Relaxed structures: Pnma SrTa2O6(101) on P-3m1 SnS2(0001)

1 cell of SrTa2O6(101) on 8 of SnS2(0001), with [010] along [11-20]; the film is strained by +2.8% and −3.9% in the plane and +0.2% along its normal. The learned potential PET-MAD placed the film on the substrate, for up to three pairs of terminations. DFT then relaxed up to 6 Å on each side of the interface, with the rest of the substrate held and the rest of the film rigid, and the same atoms of each slab alone.

The interface (96 O, 64 S, 32 Sn, 16 Sr and 32 Ta atoms), relaxed in r2SCAN+rVV10:
240
Lattice="7.3279 0 0 0 12.6923 0 0 0 56" pbc="T T F"
S 1.834 1.06 6.723
S 5.498 1.06 6.723
S 0.002 4.234 6.723
S 3.666 4.234 6.723
S 1.834 7.406 6.723
S 5.498 7.406 6.723
S 0.002 10.58 6.723
S 3.666 10.58 6.723
Sn 0.002 0.003 8.187
Sn 3.666 0.003 8.187
Sn 1.834 3.176 8.187
Sn 5.498 3.176 8.187
Sn 0.002 6.349 8.187
Sn 3.666 6.349 8.187
Sn 1.834 9.522 8.187
Sn 5.498 9.522 8.187
S 0 2.118 9.651
S 3.664 2.118 9.651
S 1.832 5.291 9.651
S 5.496 5.291 9.651
S 0 8.465 9.651
S 3.664 8.465 9.651
S 1.832 11.638 9.651
S 5.496 11.638 9.651
S 1.832 1.058 12.648
S 5.496 1.058 12.648
S 0 4.231 12.648
S 3.664 4.231 12.648
S 1.832 7.404 12.648
S 5.496 7.404 12.648
S 0 10.577 12.648
S 3.664 10.577 12.648
Sn 0 0 14.112
Sn 3.664 0 14.112
Sn 1.832 3.173 14.112
Sn 5.496 3.173 14.112
Sn 0 6.346 14.112
Sn 3.664 6.346 14.112
Sn 1.832 9.519 14.112
Sn 5.496 9.519 14.112
S 0 2.115 15.575
S 3.664 2.115 15.575
S 1.832 5.288 15.575
S 5.496 5.288 15.575
S 0 8.461 15.575
S 3.664 8.461 15.575
S 1.832 11.635 15.575
S 5.496 11.635 15.575
S 1.832 1.058 18.576
S 5.496 1.058 18.576
S 0 4.231 18.576
S 3.664 4.231 18.576
S 1.832 7.404 18.576
S 5.496 7.404 18.576
S 0 10.577 18.576
S 3.664 10.577 18.576
Sn 0 0 20.04
Sn 3.664 0 20.04
Sn 1.832 3.173 20.04
Sn 5.496 3.173 20.04
Sn 0 6.346 20.04
Sn 3.664 6.346 20.04
Sn 1.832 9.519 20.04
Sn 5.496 9.519 20.04
S 0 2.115 21.503
S 3.664 2.115 21.503
S 1.832 5.288 21.503
S 5.496 5.288 21.503
S 0 8.461 21.503
S 3.664 8.461 21.503
S 1.832 11.635 21.503
S 5.496 11.635 21.503
S 1.847 1.056 24.471
S 5.511 1.09 24.5
S 0 4.239 24.492
S 3.696 4.238 24.492
S 1.848 7.398 24.55
S 0.013 10.563 24.541
S 3.682 10.562 24.54
S 5.512 7.423 24.589
Sn 0.009 0.021 25.941
Sn 3.686 0.02 25.939
Sn 1.848 3.189 25.916
Sn 5.513 3.223 25.981
Sn 0.016 6.325 26.04
Sn 3.682 6.325 26.039
Sn 1.848 9.494 25.993
Sn 5.512 9.538 26.037
S 0.035 2.122 27.417
S 3.662 2.122 27.414
S 1.85 5.267 27.448
S 1.848 11.676 27.419
S 5.514 5.28 27.502
S 0.035 8.485 27.5
S 3.661 8.484 27.499
S 5.511 11.674 27.451
Sr 1.864 1.026 29.956
O 0.367 5.394 29.997
O 3.358 5.392 29.996
Sr 1.863 7.329 30.151
O 1.864 10.151 30.392
O 0.321 2.544 30.918
O 3.407 2.544 30.918
O 5.528 10.628 30.876
O 3.886 8.443 31.168
O 7.17 8.443 31.169
Ta 0.1 10.485 31.263
Ta 3.629 10.485 31.262
O 0.36 12.348 31.302
O 3.369 12.348 31.302
O 5.527 4.305 31.506
Ta 0.094 4.375 31.46
Ta 3.633 4.375 31.46
O 5.528 1.008 31.97
O 1.864 4.567 32.3
Ta 3.792 1.376 32.658
Ta 7.264 1.376 32.658
O 1.864 7.773 32.706
O 1.864 1.29 32.846
O 4.042 6.003 32.861
O 7.014 6.003 32.861
Ta 3.772 7.808 33
Ta 7.284 7.808 33
O 0.272 10.182 33.06
O 3.456 10.182 33.06
O 3.959 3.086 33.411
O 7.097 3.086 33.411
O 5.528 8.463 33.513
O 4.09 0.39 34.278
O 6.966 0.39 34.277
Sr 5.528 10.982 34.279
Sr 5.528 4.665 34.517
Sr 1.864 3.653 34.642
O 0.431 8.014 34.968
O 3.298 8.015 34.968
Sr 1.864 10.25 35.015
O 1.864 0.028 35.656
O 0.342 5.202 35.906
O 3.386 5.202 35.906
O 3.995 11.056 36.147
O 7.061 11.054 36.146
O 5.528 6.855 36.163
Ta 0.091 0.541 36.25
Ta 3.635 0.54 36.251
O 0.434 2.397 36.444
O 3.297 2.398 36.445
O 5.528 0.73 36.593
Ta 0.088 7.018 36.551
Ta 3.642 7.019 36.551
O 5.529 3.822 36.917
O 1.864 7.194 37.304
O 1.864 10.277 37.625
Ta 3.753 4.005 37.672
Ta 7.304 4.005 37.672
O 4.098 8.617 37.782
O 6.957 8.618 37.781
Ta 3.756 10.478 37.968
Ta 7.301 10.478 37.966
O 1.865 4.162 38.055
O 0.334 12.646 38.069
O 3.395 12.648 38.071
O 4.007 5.817 38.319
O 7.051 5.817 38.32
O 5.528 10.99 38.561
Sr 5.528 0.815 39.211
O 4.111 3.043 39.263
O 6.947 3.04 39.261
Sr 5.528 7.382 39.571
Sr 1.865 6.256 39.661
Sr 1.863 0.124 40.015
O 0.446 10.59 39.965
O 3.284 10.591 39.965
O 1.864 2.644 40.664
O 0.342 7.819 40.913
O 3.386 7.819 40.914
O 3.995 0.98 41.155
O 7.061 0.979 41.154
O 5.528 9.472 41.171
Ta 0.091 3.158 41.258
Ta 3.635 3.156 41.259
O 0.434 5.014 41.451
O 3.297 5.015 41.453
O 5.528 3.347 41.601
Ta 0.088 9.634 41.559
Ta 3.642 9.635 41.559
O 5.529 6.439 41.925
O 1.864 9.81 42.312
O 1.864 0.202 42.633
Ta 3.753 6.622 42.68
Ta 7.304 6.622 42.68
O 4.098 11.234 42.79
O 6.957 11.235 42.789
Ta 3.756 0.402 42.976
Ta 7.301 0.402 42.974
O 0.334 2.571 43.077
O 3.395 2.573 43.079
O 1.865 6.779 43.063
O 4.007 8.434 43.327
O 7.051 8.434 43.328
O 5.528 0.915 43.569
Sr 5.528 3.4 44.194
O 4.083 5.615 44.262
O 6.975 5.613 44.261
Sr 5.527 10.003 44.591
Sr 1.864 8.951 44.731
O 0.409 0.557 44.947
O 3.32 0.557 44.949
Sr 1.864 2.629 44.962
O 1.864 5.132 45.747
O 0.304 10.56 45.797
O 3.423 10.561 45.796
O 3.954 3.409 46.168
O 7.104 3.409 46.166
Ta 0.106 5.81 46.234
Ta 3.622 5.81 46.234
O 0.369 7.612 46.365
O 3.361 7.612 46.366
O 5.528 12.333 46.404
O 5.529 5.815 46.52
Ta 0.129 12.246 46.567
Ta 3.602 12.246 46.567
O 5.528 9.091 46.919
O 1.864 12.655 47.225
O 1.865 9.302 47.682
Ta 3.758 9.243 47.772
Ta 7.298 9.244 47.77
O 4.029 1.262 47.996
O 7.027 1.262 47.995
Ta 3.771 3.125 47.964
Ta 7.287 3.124 47.962
O 0.21 5.171 48.065
O 3.518 5.171 48.066
O 1.864 2.983 48.319
O 3.965 11.085 48.315
O 7.091 11.086 48.315
O 5.528 3.466 48.862
Sr 5.528 6.339 49.092
O 4.059 8.228 49.215
O 6.993 8.233 49.213
Sr 5.527 12.547 49.271

The strained slab of Pnma SrTa2O6(101) alone (96 O, 16 Sr and 32 Ta atoms), relaxed in r2SCAN+rVV10:
144
Lattice="7.3279 0 0 0 12.6923 0 0 0 33.6" pbc="T T F"
Sr 1.866 1.052 7.157
O 0.393 5.382 7.201
O 3.34 5.382 7.201
Sr 1.867 7.282 7.311
O 1.867 10.164 7.541
O 0.313 2.53 8.101
O 3.419 2.53 8.101
O 5.53 10.623 8.063
O 3.874 8.443 8.341
O 7.188 8.442 8.341
Ta 0.105 10.48 8.444
Ta 3.628 10.48 8.444
O 0.364 12.344 8.45
O 3.369 12.344 8.451
Ta 0.098 4.371 8.648
Ta 3.635 4.371 8.649
O 5.53 4.303 8.723
O 5.53 0.977 9.163
O 1.866 4.539 9.501
Ta 3.796 1.365 9.844
Ta 7.265 1.365 9.844
O 1.867 7.774 9.886
O 1.866 1.263 10.004
O 4.039 6 10.052
O 7.022 6 10.052
Ta 3.772 7.804 10.18
Ta 7.289 7.803 10.18
O 0.282 10.186 10.24
O 3.451 10.186 10.24
O 3.96 3.061 10.61
O 7.101 3.061 10.61
O 5.531 8.468 10.675
O 4.087 0.37 11.461
O 6.974 0.37 11.46
Sr 5.53 10.973 11.462
Sr 5.53 4.652 11.697
Sr 1.867 3.637 11.833
O 0.428 8.003 12.149
O 3.305 8.004 12.149
Sr 1.867 10.234 12.204
O 1.866 0.012 12.839
O 0.344 5.186 13.089
O 3.389 5.186 13.089
O 5.531 6.839 13.346
O 3.997 11.04 13.331
O 7.063 11.038 13.329
Ta 0.093 0.525 13.434
Ta 3.638 0.524 13.435
O 0.437 2.381 13.627
O 3.299 2.382 13.629
Ta 0.091 7.002 13.735
Ta 3.644 7.003 13.735
O 5.531 0.714 13.777
O 5.531 3.806 14.1
O 1.867 7.178 14.488
O 1.867 10.262 14.809
Ta 3.755 3.989 14.855
Ta 7.307 3.989 14.856
O 4.101 8.601 14.965
O 6.96 8.602 14.964
Ta 7.303 10.462 15.15
O 1.867 4.146 15.239
Ta 3.758 10.462 15.152
O 0.336 12.63 15.252
O 3.398 12.632 15.255
O 4.009 5.802 15.502
O 7.053 5.801 15.504
O 5.531 10.974 15.744
Sr 5.53 0.799 16.395
O 4.113 3.027 16.446
O 6.95 3.024 16.444
Sr 1.867 6.24 16.845
Sr 5.531 7.366 16.755
O 0.448 10.575 17.149
O 3.286 10.576 17.149
Sr 1.866 0.108 17.198
O 1.866 2.629 17.847
O 0.344 7.803 18.097
O 3.389 7.803 18.097
O 3.997 0.964 18.338
O 7.063 0.963 18.337
Ta 0.093 3.142 18.442
Ta 3.638 3.141 18.443
O 5.531 9.456 18.354
O 0.437 4.998 18.635
O 3.299 4.999 18.636
Ta 0.091 9.618 18.743
Ta 3.644 9.62 18.743
O 5.531 3.331 18.785
O 5.531 6.423 19.108
O 1.867 9.795 19.496
O 1.867 0.186 19.816
Ta 3.755 6.606 19.863
Ta 7.307 6.606 19.863
O 4.101 11.218 19.973
O 6.96 11.219 19.972
Ta 3.758 0.387 20.16
Ta 7.303 0.386 20.158
O 1.867 6.763 20.246
O 0.336 2.555 20.26
O 3.398 2.557 20.262
O 4.009 8.418 20.51
O 7.053 8.418 20.511
O 5.531 0.899 20.752
Sr 5.531 3.384 21.378
O 4.085 5.599 21.445
O 6.978 5.597 21.445
Sr 5.53 9.988 21.774
Sr 1.866 8.935 21.915
O 0.411 0.541 22.131
O 3.322 0.541 22.132
Sr 1.867 2.613 22.146
O 1.867 5.116 22.93
O 0.306 10.544 22.98
O 3.425 10.545 22.98
O 7.106 3.393 23.35
O 3.957 3.393 23.351
Ta 0.109 5.794 23.418
Ta 3.624 5.794 23.418
O 0.371 7.596 23.549
O 3.363 7.596 23.549
O 5.531 12.317 23.587
O 5.531 5.799 23.703
Ta 0.132 12.231 23.751
Ta 3.604 12.23 23.751
O 5.53 9.075 24.102
O 1.867 12.639 24.408
O 1.867 9.286 24.866
Ta 3.76 9.227 24.955
Ta 7.301 9.228 24.953
Ta 3.774 3.109 25.148
Ta 7.289 3.108 25.145
O 4.031 1.246 25.18
O 7.029 1.246 25.178
O 0.212 5.155 25.248
O 3.52 5.156 25.249
O 1.867 2.967 25.503
O 3.968 11.069 25.499
O 7.093 11.07 25.498
O 5.531 3.45 26.045
Sr 5.531 6.323 26.275
O 4.061 8.213 26.399
O 6.995 8.217 26.397
Sr 5.53 12.531 26.454

The interface (96 O, 64 S, 32 Sn, 16 Sr and 32 Ta atoms), relaxed in r2SCAN+rVV10:
240
Lattice="7.3279 0 0 0 12.6923 0 0 0 56" pbc="T T F"
S 1.834 1.06 6.675
S 5.498 1.06 6.675
S 0.002 4.234 6.675
S 3.666 4.234 6.675
S 1.834 7.406 6.675
S 5.498 7.406 6.675
S 0.002 10.58 6.675
S 3.666 10.58 6.675
Sn 0.002 0.003 8.139
Sn 3.666 0.003 8.139
Sn 1.834 3.176 8.139
Sn 5.498 3.176 8.139
Sn 0.002 6.349 8.139
Sn 3.666 6.349 8.139
Sn 1.834 9.522 8.139
Sn 5.498 9.522 8.139
S 0 2.118 9.602
S 3.664 2.118 9.602
S 1.832 5.291 9.602
S 5.496 5.291 9.602
S 0 8.465 9.602
S 3.664 8.465 9.602
S 1.832 11.638 9.602
S 5.496 11.638 9.602
S 1.832 1.058 12.599
S 5.496 1.058 12.599
S 0 4.231 12.599
S 3.664 4.231 12.599
S 1.832 7.404 12.599
S 5.496 7.404 12.599
S 0 10.577 12.599
S 3.664 10.577 12.599
Sn 0 0 14.063
Sn 3.664 0 14.063
Sn 1.832 3.173 14.063
Sn 5.496 3.173 14.063
Sn 0 6.346 14.063
Sn 3.664 6.346 14.063
Sn 1.832 9.519 14.063
Sn 5.496 9.519 14.063
S 0 2.115 15.527
S 3.664 2.115 15.527
S 1.832 5.288 15.527
S 5.496 5.288 15.527
S 0 8.461 15.527
S 3.664 8.461 15.527
S 1.832 11.635 15.527
S 5.496 11.635 15.527
S 1.832 1.058 18.527
S 5.496 1.058 18.527
S 0 4.231 18.527
S 3.664 4.231 18.527
S 1.832 7.404 18.527
S 5.496 7.404 18.527
S 0 10.577 18.527
S 3.664 10.577 18.527
Sn 0 0 19.991
Sn 3.664 0 19.991
Sn 1.832 3.173 19.991
Sn 5.496 3.173 19.991
Sn 0 6.346 19.991
Sn 3.664 6.346 19.991
Sn 1.832 9.519 19.991
Sn 5.496 9.519 19.991
S 0 2.115 21.455
S 3.664 2.115 21.455
S 1.832 5.288 21.455
S 5.496 5.288 21.455
S 0 8.461 21.455
S 3.664 8.461 21.455
S 1.832 11.635 21.455
S 5.496 11.635 21.455
S 1.835 7.394 24.421
S 5.507 7.393 24.419
S 1.832 1.042 24.532
S 5.508 1.042 24.532
S 0.006 4.21 24.471
S 3.671 4.212 24.452
S 0.007 10.602 24.468
S 3.67 10.623 24.487
Sn 1.845 3.179 25.943
Sn 5.496 3.179 25.945
Sn 3.672 6.348 25.857
Sn 0.007 6.362 25.904
Sn 1.829 9.51 25.915
Sn 5.513 9.51 25.914
Sn 3.67 0.004 26.023
Sn 0.007 12.672 25.99
S 3.672 8.452 27.314
S 0.007 2.137 27.438
S 3.67 2.146 27.445
S 1.85 5.311 27.369
S 5.493 5.311 27.371
S 0.008 8.461 27.39
S 1.834 11.619 27.456
S 5.508 11.618 27.455
Sr 0.019 4.337 29.821
O 2.239 7.661 29.95
O 5.128 7.66 29.949
Sr 3.684 9.645 30.127
O 3.684 12.467 30.371
O 0.02 0.261 30.794
O 2.119 4.817 30.874
O 5.247 4.817 30.875
O 0.019 6.464 31.145
O 1.657 10.731 31.117
O 5.71 10.731 31.117
Ta 1.927 0.116 31.232
Ta 5.441 0.116 31.232
O 2.163 1.943 31.436
O 5.205 1.943 31.437
Ta 1.932 6.672 31.428
Ta 5.435 6.672 31.428
O 0.02 3.374 31.928
O 3.684 6.85 32.274
Ta 1.828 3.66 32.622
Ta 5.54 3.66 32.623
O 3.684 9.967 32.649
O 1.436 8.268 32.747
O 5.931 8.268 32.746
Ta 1.769 10.082 32.93
Ta 5.599 10.083 32.93
O 2.091 12.402 33.024
O 5.277 12.402 33.024
O 3.684 3.723 33.069
O 1.556 5.41 33.323
O 5.812 5.41 33.323
O 0.02 10.713 33.476
Sr 0.02 0.57 34.23
O 1.438 2.683 34.231
O 5.93 2.684 34.232
Sr 0.02 6.944 34.506
Sr 3.684 5.915 34.6
O 2.252 10.262 34.908
O 5.116 10.263 34.908
Sr 3.684 12.502 34.977
O 3.684 2.299 35.608
O 2.162 7.473 35.858
O 5.206 7.473 35.858
O 1.553 0.633 36.098
O 5.814 0.635 36.099
O 0.02 9.126 36.115
Ta 1.91 2.812 36.203
Ta 5.455 2.811 36.203
O 2.254 4.668 36.396
O 5.116 4.669 36.397
O 0.02 3.002 36.545
Ta 1.908 9.289 36.504
Ta 5.462 9.29 36.504
O 0.021 6.093 36.869
O 3.684 9.465 37.257
Ta 1.796 6.276 37.624
Ta 5.572 6.276 37.624
O 3.684 12.549 37.577
O 1.449 10.889 37.733
O 5.918 10.889 37.734
Ta 1.793 0.056 37.919
Ta 5.575 0.057 37.92
O 2.154 2.225 38.021
O 5.215 2.227 38.023
O 3.685 6.433 38.007
O 1.543 8.088 38.272
O 5.826 8.089 38.271
O 0.02 0.569 38.513
Sr 0.02 3.087 39.163
O 1.439 5.311 39.213
O 5.93 5.314 39.215
Sr 0.02 9.653 39.523
Sr 3.684 8.527 39.614
O 2.265 0.169 39.917
O 5.103 0.17 39.918
Sr 3.683 2.395 39.967
O 3.684 4.916 40.616
O 2.162 10.09 40.866
O 5.206 10.09 40.866
O 1.553 3.25 41.106
O 5.814 3.251 41.107
O 0.02 11.743 41.123
Ta 1.91 5.429 41.211
Ta 5.455 5.428 41.211
O 2.254 7.285 41.404
O 5.116 7.286 41.405
Ta 1.908 11.905 41.511
Ta 5.462 11.907 41.511
O 0.02 5.619 41.553
O 0.021 8.71 41.877
O 3.684 12.082 42.264
O 3.684 2.473 42.585
Ta 1.796 8.893 42.632
Ta 5.572 8.893 42.632
O 1.449 0.813 42.741
O 5.918 0.813 42.742
Ta 1.793 2.673 42.926
Ta 5.575 2.673 42.928
O 2.154 4.842 43.029
O 5.215 4.844 43.031
O 3.685 9.05 43.015
O 1.543 10.705 43.28
O 5.826 10.706 43.279
O 0.02 3.186 43.521
Sr 0.02 5.689 44.139
O 1.459 7.912 44.224
O 5.91 7.913 44.224
Sr 0.019 12.29 44.533
Sr 3.683 11.219 44.634
O 2.257 2.794 44.906
O 5.112 2.794 44.907
Sr 3.684 4.899 44.914
O 3.684 7.432 45.678
O 2.151 0.078 45.79
O 5.215 0.079 45.789
O 0.021 1.741 46.111
O 1.598 5.761 46.086
O 5.77 5.763 46.088
Ta 1.933 8.087 46.207
Ta 5.435 8.086 46.207
O 2.272 9.899 46.365
O 5.097 9.899 46.365
Ta 1.887 1.807 46.521
Ta 5.486 1.807 46.522
O 0.02 8.19 46.493
O 0.02 11.322 46.823
O 3.683 2.091 47.257
O 1.531 3.532 47.701
O 5.835 3.533 47.702
Ta 1.763 11.474 47.686
Ta 5.605 11.472 47.685
Ta 1.768 5.355 47.873
Ta 5.599 5.356 47.874
O 2.04 7.439 48.013
O 5.326 7.439 48.013
O 3.684 11.677 47.951
O 1.597 0.633 48.266
O 5.772 0.633 48.264
O 3.683 5.211 48.269
O 0.019 5.718 48.744
Sr 0.019 8.547 49.057
O 5.908 10.482 49.149
O 1.455 10.486 49.151
Sr 3.684 0.99 49.325

The strained slab of Pnma SrTa2O6(101) alone (96 O, 16 Sr and 32 Ta atoms), relaxed in r2SCAN+rVV10:
144
Lattice="7.3279 0 0 0 12.6923 0 0 0 33.6" pbc="T T F"
Sr 0.022 4.47 7.042
O 2.25 7.687 7.223
O 5.121 7.686 7.222
Sr 3.686 9.628 7.309
O 3.686 12.468 7.608
O 0.022 0.265 8.065
O 2.111 4.843 8.102
O 5.261 4.842 8.101
O 1.667 10.736 8.349
O 5.705 10.737 8.349
O 0.022 6.49 8.402
Ta 1.934 0.116 8.486
Ta 5.438 0.116 8.486
O 2.169 1.943 8.676
O 5.203 1.943 8.677
Ta 1.94 6.697 8.687
Ta 5.431 6.696 8.687
O 0.022 3.397 9.106
O 3.686 6.852 9.545
Ta 1.823 3.667 9.845
Ta 5.549 3.667 9.846
O 3.686 9.957 9.869
O 1.433 8.273 10.007
O 5.939 8.273 10.006
Ta 1.775 10.086 10.163
Ta 5.597 10.086 10.163
O 3.686 3.733 10.265
O 2.102 12.399 10.273
O 5.269 12.399 10.273
O 1.555 5.405 10.568
O 5.817 5.405 10.568
O 0.022 10.723 10.7
Sr 0.022 0.57 11.463
O 1.439 2.689 11.456
O 5.933 2.69 11.457
Sr 0.022 6.941 11.745
Sr 3.686 5.901 11.842
O 2.256 10.261 12.142
O 5.117 10.262 12.141
Sr 3.686 12.494 12.222
O 3.686 2.295 12.841
O 2.164 7.47 13.091
O 5.208 7.47 13.091
O 1.555 0.629 13.331
O 5.816 0.631 13.332
O 0.022 9.123 13.348
Ta 1.912 2.809 13.435
Ta 5.457 2.807 13.436
O 2.256 4.665 13.629
O 5.119 4.666 13.63
Ta 1.91 9.285 13.736
Ta 5.464 9.286 13.736
O 0.022 2.998 13.778
O 0.023 6.09 14.102
O 3.686 9.461 14.489
O 3.686 12.545 14.81
Ta 1.798 6.272 14.857
Ta 5.575 6.272 14.857
O 1.452 10.885 14.966
O 5.92 10.885 14.967
Ta 1.795 0.053 15.151
Ta 5.577 0.053 15.153
O 3.687 6.429 15.24
O 2.156 2.221 15.254
O 5.217 2.224 15.256
O 1.545 8.085 15.505
O 5.829 8.085 15.504
O 0.022 0.566 15.746
Sr 0.022 3.083 16.396
O 1.441 5.307 16.446
O 5.932 5.311 16.447
Sr 3.686 8.524 16.846
Sr 0.022 9.65 16.756
O 2.267 0.166 17.15
O 5.106 0.167 17.15
Sr 3.685 2.392 17.2
O 3.686 4.912 17.849
O 2.164 10.086 18.099
O 5.208 10.087 18.099
O 1.555 3.246 18.339
O 5.816 3.248 18.34
Ta 1.912 5.426 18.443
Ta 5.457 5.424 18.444
O 0.022 11.739 18.356
O 2.256 7.282 18.636
O 5.119 7.283 18.638
Ta 1.91 11.902 18.744
Ta 5.464 11.903 18.744
O 0.022 5.615 18.786
O 0.023 8.707 19.11
O 3.686 12.078 19.497
O 3.686 2.47 19.818
Ta 1.798 8.889 19.865
Ta 5.575 8.889 19.865
O 1.452 0.81 19.974
O 5.92 0.81 19.975
Ta 1.795 2.67 20.159
Ta 5.577 2.67 20.161
O 3.687 9.046 20.248
O 2.156 4.838 20.262
O 5.217 4.841 20.264
O 1.545 10.701 20.513
O 5.829 10.702 20.512
O 0.022 3.183 20.753
Sr 0.022 5.685 21.372
O 1.461 7.908 21.457
O 5.912 7.91 21.457
Sr 0.021 12.286 21.765
Sr 3.686 11.216 21.867
O 2.259 2.791 22.139
O 5.114 2.791 22.14
Sr 3.686 4.896 22.147
O 3.686 7.429 22.911
O 2.153 0.075 23.022
O 5.217 0.076 23.022
O 0.023 1.738 23.344
O 1.6 5.757 23.319
O 5.772 5.759 23.321
Ta 1.935 8.083 23.44
Ta 5.437 8.083 23.44
O 2.275 9.895 23.598
O 5.099 9.896 23.597
O 0.022 8.187 23.726
Ta 1.889 1.804 23.753
Ta 5.488 1.804 23.755
O 0.022 11.319 24.056
O 3.685 2.088 24.49
O 1.533 3.529 24.933
O 5.837 3.53 24.934
Ta 1.765 11.471 24.919
Ta 5.607 11.469 24.918
Ta 1.77 5.352 25.106
Ta 5.601 5.353 25.107
O 2.042 7.435 25.245
O 5.328 7.436 25.245
O 3.686 11.673 25.184
O 1.599 0.63 25.498
O 5.774 0.629 25.497
O 3.685 5.207 25.502
O 0.021 5.714 25.976
Sr 0.021 8.544 26.29
O 1.457 10.483 26.384
O 5.91 10.479 26.382
Sr 3.686 0.986 26.558
